Relaxed surfaces of SrLa2Ga6 (P6/mmm)

Miller indices refer to the conventional cell with roughly a = 4.3 Å, c = 13.6 Å. A slab's termination, or an adsorbate's site, needn't be the most stable one. Unless it was free, the lattice is the bulk crystal's, which may come from another functional.

A (0001) slab (6 Ga, 2 La and 1 Sr atoms), relaxed in r2SCAN with the first 3 atoms held:
9
Lattice="4.3113 0 0 -2.1557 3.7337 0 0 0 26.8971" pbc="T T F"
La 0 0 12.398
Ga 2.156 1.245 14.661
Ga 0 2.489 14.661
Sr 0 0 7.955
Ga 2.156 1.245 10.21
Ga 0 2.489 10.21
La 0 0 16.971
Ga 2.156 1.245 18.901
Ga 0 2.489 18.901

A (0001) slab (12 Ga, 4 La and 2 Sr atoms), relaxed in r2SCAN:
18
Lattice="4.3113 0 0 0 7.4675 0 0 0 29.3214" pbc="T T F"
Sr 0 0 8.155
Ga 2.156 1.265 10.215
Ga 2.156 6.202 10.215
Ga 0 2.489 10.295
Ga 0 4.979 10.295
La 0 0 12.446
La 2.156 3.734 12.376
Ga 0 2.489 14.612
Ga 0 4.978 14.612
Ga 2.156 1.244 14.709
Ga 2.156 6.223 14.709
La 0 0 16.946
La 2.156 3.734 16.876
Ga 2.156 1.245 19.026
Ga 2.156 6.223 19.026
Ga 0 2.469 19.107
Ga 0 4.999 19.107
Sr 2.156 3.734 21.167

A (10-13) slab (24 Ga, 8 La and 4 Sr atoms), relaxed in r2SCAN:
36
Lattice="4.3113 0 0 2.1557 17.6819 0 0 0 25.4526" pbc="T T F"
Ga 4.311 2.394 8.108
Ga 2.156 8.145 8.063
Ga 4.311 14.334 8.171
La 2.156 4.67 8.34
Sr 4.311 10.695 8.383
La 2.156 16.545 8.401
Ga 4.311 7.083 8.598
Ga 2.156 1.396 8.881
Ga 2.156 13.329 8.983
Ga 4.311 5.494 10.617
Ga 4.311 17.384 10.741
Ga 2.156 11.637 10.865
La 4.311 2.256 11.315
Sr 2.156 8.22 11.303
La 4.311 14.086 11.375
Ga 2.156 4.826 11.685
Ga 2.156 16.665 11.764
Ga 4.311 10.846 11.864
Ga 2.156 3.231 13.588
Ga 2.156 15.094 13.689
Ga 4.311 9.25 13.768
Sr 4.311 5.856 14.149
La 2.156 11.82 14.138
La 4.311 17.672 14.077
Ga 4.311 2.439 14.588
Ga 4.311 14.374 14.712
Ga 2.156 8.583 14.836
Ga 4.311 0.747 16.47
Ga 4.311 12.68 16.571
Ga 2.156 6.993 16.854
Sr 2.156 3.381 17.069
La 4.311 9.406 17.112
La 2.156 15.214 17.052
Ga 2.156 11.683 17.344
Ga 4.311 17.424 17.282
Ga 4.311 5.932 17.389

A (11-26) slab (42 Ga, 14 La and 7 Sr atoms), relaxed in r2SCAN:
63
Lattice="7.4675 0 0 0 18.8274 0 0 0 25.2369" pbc="T T F"
La 0 3.627 7.959
Ga 1.211 6.831 7.987
Ga 6.257 6.831 7.987
Sr 0 10.086 7.972
La 0 16.32 8.007
Ga 1.222 0.746 8.128
Ga 6.246 0.746 8.128
Ga 1.227 13.475 8.2
Ga 6.24 13.475 8.2
Ga 2.498 5.219 9.344
Ga 4.969 5.219 9.344
La 3.734 2.084 9.387
Sr 3.734 8.457 9.418
La 3.734 14.735 9.461
Ga 2.483 17.895 9.485
Ga 4.984 17.895 9.485
Ga 2.49 11.748 9.572
Ga 4.978 11.748 9.572
Ga 1.258 3.719 10.917
Ga 6.209 3.719 10.917
Ga 1.263 16.36 11.014
Ga 6.204 16.36 11.014
Sr 0 6.996 11.146
Ga 1.271 10.192 11.096
Ga 6.196 10.192 11.096
La 0 0.635 11.179
La 0 13.234 11.217
Ga 2.503 2.269 12.508
Ga 4.964 2.269 12.508
Sr 3.734 5.499 12.618
Ga 2.503 14.913 12.618
Ga 4.964 14.913 12.618
La 3.734 18.034 12.578
Ga 2.503 8.729 12.729
Ga 4.964 8.729 12.729
La 3.734 11.792 12.659
La 0 16.592 14.02
Ga 1.271 0.807 14.141
Ga 6.196 0.807 14.141
Sr 0 4.002 14.091
La 0 10.363 14.058
Ga 1.263 13.466 14.223
Ga 6.204 13.466 14.223
Ga 1.258 7.28 14.319
Ga 6.209 7.28 14.319
Ga 2.49 18.077 15.665
Ga 4.978 18.077 15.665
Sr 3.734 2.541 15.819
La 3.734 8.915 15.85
Ga 2.483 11.931 15.752
Ga 4.984 11.931 15.752
La 3.734 15.091 15.776
Ga 2.498 5.78 15.893
Ga 4.969 5.78 15.893
Ga 1.227 16.351 17.037
Ga 6.24 16.351 17.037
Ga 1.222 10.253 17.109
Ga 6.246 10.253 17.109
La 0 13.506 17.23
Sr 0 0.913 17.265
Ga 1.211 4.167 17.25
Ga 6.257 4.167 17.25
La 0 7.372 17.278

A (10-12) slab (24 Ga, 8 La and 4 Sr atoms), relaxed in r2SCAN:
36
Lattice="4.3113 0 0 0 15.5867 0 0 0 27.6569" pbc="T T F"
La 2.156 2.258 7.799
Ga 0 4.67 7.78
Ga 0 0.043 7.999
Sr 0 12.118 8.905
Ga 2.156 14.808 8.995
Ga 2.156 9.555 9.067
Ga 0 8.528 9.648
La 2.156 6.165 9.906
Ga 0 3.541 10.004
Ga 2.156 3.064 11.145
La 0 0.433 11.194
Ga 2.156 13.495 11.17
Ga 0 7.522 12.026
Sr 2.156 10.233 12.237
Ga 0 12.907 12.295
Ga 2.156 6.902 13.139
La 0 4.391 13.248
Ga 2.156 1.799 13.276
Ga 0 1.266 14.38
La 2.156 14.261 14.409
Ga 0 11.75 14.518
Ga 2.156 5.744 15.362
Sr 0 8.418 15.42
Ga 2.156 11.13 15.631
Ga 0 0.001 16.512
La 2.156 2.632 16.463
Ga 0 5.157 16.487
Ga 2.156 15.111 17.653
La 0 12.486 17.751
Ga 2.156 10.124 18.008
Ga 0 9.097 18.59
Ga 0 3.843 18.662
Sr 2.156 6.534 18.752
Ga 2.156 3.022 19.658
La 0 0.807 19.858
Ga 2.156 13.982 19.877
